Relaxed structures from a DFT study of a 5-layer stack of MoS2 in AbA CaC AbA BaB AcA stacking; sites lettered from the bottom, anions in capitals

They can include metastable forms, forms that only their symmetry keeps from distorting, and reference structures, such as a clean host or a free molecule. Many lattices were held, and may come from another functional.

A free-standing sheet (5 Mo and 10 S atoms), relaxed in r2SCAN+rVV10:
15
Lattice="2.7463 -1.5856 0 2.7463 1.5856 0 0 0 43" pbc="T T F"
S 0 0 7.508
Mo 1.831 0 9.067
S 0 0 10.625
S 3.662 0 13.726
Mo 0 0 15.284
S 3.662 0 16.843
S 0 0 19.934
Mo 1.831 0 21.492
S 0 0 23.051
S 1.831 0 26.161
Mo 0 0 27.72
S 1.831 0 29.278
S 0 0 32.379
Mo 3.662 0 33.937
S 0 0 35.496

A free-standing sheet (5 Mo and 10 S atoms), relaxed in rev-vdW-DF2:
15
Lattice="2.7394 -1.5816 0 2.7394 1.5816 0 0 0 43" pbc="T T F"
S 0 0 7.594
Mo 1.826 0 9.166
S 0 0 10.737
S 3.653 0 13.757
Mo 0 0 15.329
S 3.653 0 16.901
S 0 0 19.919
Mo 1.826 0 21.49
S 0 0 23.063
S 1.826 0 26.104
Mo 0 0 27.676
S 1.826 0 29.249
S 0 0 32.268
Mo 3.653 0 33.839
S 0 0 35.411

A free-standing sheet (5 Mo and 10 S atoms), relaxed in optB86b-vdW:
15
Lattice="2.7376 -1.5805 0 2.7376 1.5805 0 0 0 43" pbc="T T F"
S 0 0 7.555
Mo 1.825 0 9.127
S 0 0 10.699
S 3.65 0 13.737
Mo 0 0 15.309
S 3.65 0 16.882
S 0 0 19.918
Mo 1.825 0 21.49
S 0 0 23.064
S 1.825 0 26.122
Mo 0 0 27.695
S 1.825 0 29.268
S 0 0 32.305
Mo 3.65 0 33.877
S 0 0 35.449

A free-standing sheet (5 Mo and 10 S atoms), relaxed in LDA:
15
Lattice="2.7023 -1.5602 0 2.7023 1.5602 0 0 0 43" pbc="T T F"
S 0 0 7.904
Mo 1.802 0 9.462
S 0 0 11.019
S 3.603 0 13.915
Mo 0 0 15.473
S 3.603 0 17.031
S 0 0 19.93
Mo 1.802 0 21.487
S 0 0 23.047
S 1.802 0 25.974
Mo 0 0 27.533
S 1.802 0 29.092
S 0 0 31.987
Mo 3.603 0 33.545
S 0 0 35.102
